Relaxed structures: BaAu3Si

In BaAu3Si, every Au atom was replaced by Ni, Cu, Zn or Pt. Each began in the structure of BaAu3Si, and the atoms and the lattice relaxed within its symmetry.

BaAu3Si (P4/nmm), relaxed in PBEsol:
{"group": "P4/nmm", "origin": 2, "cell": {"a": 6.501, "c": 5.209}, "sites": [["Au", "2c", 0.25, 0.25, 0.8374], ["Au", "4e", 0, 0, 0.5], ["Ba", "2a", 0.25, 0.75, 0], ["Si", "2c", 0.25, 0.25, 0.3023]]}

BaAu3Si (P4/nmm), relaxed in r2SCAN+rVV10:
{"group": "P4/nmm", "origin": 2, "cell": {"a": 6.537, "c": 5.233}, "sites": [["Au", "2c", 0.25, 0.25, 0.8414], ["Au", "4e", 0, 0, 0.5], ["Ba", "2a", 0.25, 0.75, 0], ["Si", "2c", 0.25, 0.25, 0.3055]]}

BaAu3Si (P4/nmm), relaxed in HSE06:
{"group": "P4/nmm", "origin": 2, "cell": {"a": 6.603, "c": 5.255}, "sites": [["Au", "2c", 0.25, 0.25, 0.8443], ["Au", "4e", 0, 0, 0.5], ["Ba", "2a", 0.25, 0.75, 0], ["Si", "2c", 0.25, 0.25, 0.3115]]}

BaNi3Si (P4/nmm), unstable to distortion according to a learned potential, relaxed in PBEsol:
{"group": "P4/nmm", "origin": 2, "cell": {"a": 5.87, "c": 4.788}, "sites": [["Ba", "2a", 0.25, 0.75, 0], ["Ni", "2c", 0.25, 0.25, 0.7938], ["Ni", "4e", 0, 0, 0.5], ["Si", "2c", 0.25, 0.25, 0.2869]]}

BaNi3Si (P4/nmm), unstable to distortion according to a learned potential, relaxed in r2SCAN+rVV10:
{"group": "P4/nmm", "origin": 2, "cell": {"a": 5.923, "c": 4.79}, "sites": [["Ba", "2a", 0.25, 0.75, 0], ["Ni", "2c", 0.25, 0.25, 0.7944], ["Ni", "4e", 0, 0, 0.5], ["Si", "2c", 0.25, 0.25, 0.2911]]}

BaNi3Si (P4/nmm), unstable to distortion according to a learned potential, relaxed in HSE06:
{"group": "P4/nmm", "origin": 2, "cell": {"a": 5.961, "c": 4.782}, "sites": [["Ba", "2a", 0.25, 0.75, 0], ["Ni", "2c", 0.25, 0.25, 0.8124], ["Ni", "4e", 0, 0, 0.5], ["Si", "2c", 0.25, 0.25, 0.3054]]}

BaCu3Si (P4/nmm), unstable to distortion according to a learned potential, relaxed in PBEsol:
{"group": "P4/nmm", "origin": 2, "cell": {"a": 6.149, "c": 4.848}, "sites": [["Ba", "2a", 0.25, 0.75, 0], ["Cu", "2c", 0.25, 0.25, 0.7821], ["Cu", "4e", 0, 0, 0.5], ["Si", "2c", 0.25, 0.25, 0.2897]]}

BaCu3Si (P4/nmm), unstable to distortion according to a learned potential, relaxed in r2SCAN+rVV10:
{"group": "P4/nmm", "origin": 2, "cell": {"a": 6.18, "c": 4.888}, "sites": [["Ba", "2a", 0.25, 0.75, 0], ["Cu", "2c", 0.25, 0.25, 0.7808], ["Cu", "4e", 0, 0, 0.5], ["Si", "2c", 0.25, 0.25, 0.2932]]}

BaCu3Si (P4/nmm), unstable to distortion according to a learned potential, relaxed in HSE06:
{"group": "P4/nmm", "origin": 2, "cell": {"a": 6.314, "c": 4.904}, "sites": [["Ba", "2a", 0.25, 0.75, 0], ["Cu", "2c", 0.25, 0.25, 0.7925], ["Cu", "4e", 0, 0, 0.5], ["Si", "2c", 0.25, 0.25, 0.3042]]}

BaZn3Si (P4/nmm), unstable to distortion according to a learned potential, relaxed in PBEsol:
{"group": "P4/nmm", "origin": 2, "cell": {"a": 6.028, "c": 5.604}, "sites": [["Ba", "2a", 0.25, 0.75, 0], ["Si", "2c", 0.25, 0.25, 0.254], ["Zn", "2c", 0.25, 0.25, 0.7661], ["Zn", "4e", 0, 0, 0.5]]}

BaZn3Si (P4/nmm), unstable to distortion according to a learned potential, relaxed in r2SCAN+rVV10:
{"group": "P4/nmm", "origin": 2, "cell": {"a": 6.037, "c": 5.731}, "sites": [["Ba", "2a", 0.25, 0.75, 0], ["Si", "2c", 0.25, 0.25, 0.263], ["Zn", "2c", 0.25, 0.25, 0.7555], ["Zn", "4e", 0, 0, 0.5]]}

BaZn3Si (P4/nmm), unstable to distortion according to a learned potential, relaxed in HSE06:
{"group": "P4/nmm", "origin": 2, "cell": {"a": 6.131, "c": 5.771}, "sites": [["Ba", "2a", 0.25, 0.75, 0], ["Si", "2c", 0.25, 0.25, 0.2601], ["Zn", "2c", 0.25, 0.25, 0.7637], ["Zn", "4e", 0, 0, 0.5]]}

BaPt3Si (P4/nmm), unstable to distortion according to a learned potential, relaxed in PBEsol:
{"group": "P4/nmm", "origin": 2, "cell": {"a": 5.97, "c": 5.397}, "sites": [["Ba", "2a", 0.25, 0.75, 0], ["Pt", "2c", 0.25, 0.25, 0.8471], ["Pt", "4e", 0, 0, 0.5], ["Si", "2c", 0.25, 0.25, 0.2754]]}

BaPt3Si (P4/nmm), unstable to distortion according to a learned potential, relaxed in r2SCAN+rVV10:
{"group": "P4/nmm", "origin": 2, "cell": {"a": 6.012, "c": 5.403}, "sites": [["Ba", "2a", 0.25, 0.75, 0], ["Pt", "2c", 0.25, 0.25, 0.8528], ["Pt", "4e", 0, 0, 0.5], ["Si", "2c", 0.25, 0.25, 0.2799]]}

BaPt3Si (P4/nmm), unstable to distortion according to a learned potential, relaxed in HSE06:
{"group": "P4/nmm", "origin": 2, "cell": {"a": 6.023, "c": 5.422}, "sites": [["Ba", "2a", 0.25, 0.75, 0], ["Pt", "2c", 0.25, 0.25, 0.8584], ["Pt", "4e", 0, 0, 0.5], ["Si", "2c", 0.25, 0.25, 0.284]]}

BaNi3Si (P4/nmm), held on the lattice of BaAu3Si, spin-polarized, relaxed in r2SCAN:
{"group": "P4/nmm", "origin": 2, "cell": {"a": 6.595, "c": 5.241}, "sites": [["Ba", "2a", 0.25, 0.75, 0], ["Ni", "2c", 0.25, 0.25, 0.7247], ["Ni", "4e", 0, 0, 0.5], ["Si", "2c", 0.25, 0.25, 0.3087]]}

BaNi3Si (P4/nmm), held on the lattice of BaAu3Si, spin-polarized, relaxed in PBEsol:
{"group": "P4/nmm", "origin": 2, "cell": {"a": 6.501, "c": 5.209}, "sites": [["Ba", "2a", 0.25, 0.75, 0], ["Ni", "2c", 0.25, 0.25, 0.7553], ["Ni", "4e", 0, 0, 0.5], ["Si", "2c", 0.25, 0.25, 0.3309]]}

BaNi3Si (P4/nmm), held on the lattice of BaAu3Si, spin-polarized, relaxed in r2SCAN+rVV10:
{"group": "P4/nmm", "origin": 2, "cell": {"a": 6.538, "c": 5.232}, "sites": [["Ba", "2a", 0.25, 0.75, 0], ["Ni", "2c", 0.25, 0.25, 0.7267], ["Ni", "4e", 0, 0, 0.5], ["Si", "2c", 0.25, 0.25, 0.3075]]}

BaNi3Si (P4/nmm), held on the lattice of BaAu3Si, spin-polarized, relaxed in HSE06:
{"group": "P4/nmm", "origin": 2, "cell": {"a": 6.602, "c": 5.256}, "sites": [["Ba", "2a", 0.25, 0.75, 0], ["Ni", "2c", 0.25, 0.25, 0.731], ["Ni", "4e", 0, 0, 0.5], ["Si", "2c", 0.25, 0.25, 0.3167]]}
